Relaxed point defects in AcO (Fm-3m)

Each is one defect in a periodic cell, named by the atoms that it adds and removes. Nearby atoms may have rearranged, and its site needn't be the most stable one. Unless it was free, the lattice is the bulk crystal's, which may come from another functional.

One interstitial He atom (Ac27HeO27, net moment 2.1 μB), relaxed in r2SCAN with the lattice free:
55
Lattice="8.0545 0.0004 -8.0544 -8.0541 8.0541 0 -16.1082 16.1083 16.1088" pbc="T T T"
Ac 5.361 2.689 -8.047
O 5.333 2.661 -5.387
O 2.684 5.365 -5.371
O -0.018 8.066 -5.371
O 2.673 2.674 -2.679
O -0.018 5.364 -2.669
Ac 2.641 5.362 -2.712
Ac -0.02 8.023 -2.712
O -2.709 8.055 -2.679
He -4.045 9.391 -1.344
O -0.033 2.661 -0.02
O -2.721 5.349 -0.02
O -5.38 8.056 -0.007
O -2.71 10.726 -0.007
Ac -8.072 13.418 0.022
Ac -2.627 7.973 0.074
Ac -5.463 10.809 0.074
Ac -5.414 8.023 2.682
O -2.722 8.068 2.698
O -5.368 10.715 2.698
Ac -8.072 10.757 2.684
Ac -10.733 13.418 2.684
O -8.072 13.418 2.683
Ac -5.411 13.418 2.684
Ac -8.072 16.08 2.684
Ac -10.681 10.809 5.292
Ac -8.072 13.418 5.345
O -8.057 10.714 5.387
Ac -5.397 10.743 5.359
O -10.776 13.434 5.387
O -13.417 16.128 5.393
Ac -10.747 16.093 5.359
O -8.087 16.122 5.387
O -10.782 18.763 5.393
O -13.422 21.457 5.387
O -8.057 8.067 8.034
O -13.423 13.433 8.034
O -8.072 13.418 8.037
O -10.781 16.128 8.028
O -13.417 18.763 8.028
Ac -10.73 13.416 8.079
Ac -13.451 16.094 8.062
Ac -16.129 18.814 8.079
Ac -13.468 21.475 8.079
Ac -16.124 24.131 8.079
O -10.774 13.418 10.738
O -13.423 16.121 10.722
Ac -18.785 18.814 10.736
O -16.127 18.771 10.738
Ac -13.468 18.814 10.74
Ac -16.126 21.472 10.738
Ac -18.785 24.131 10.74
Ac -13.518 16.027 13.347
Ac -16.124 18.814 13.396
Ac -18.785 21.474 13.396
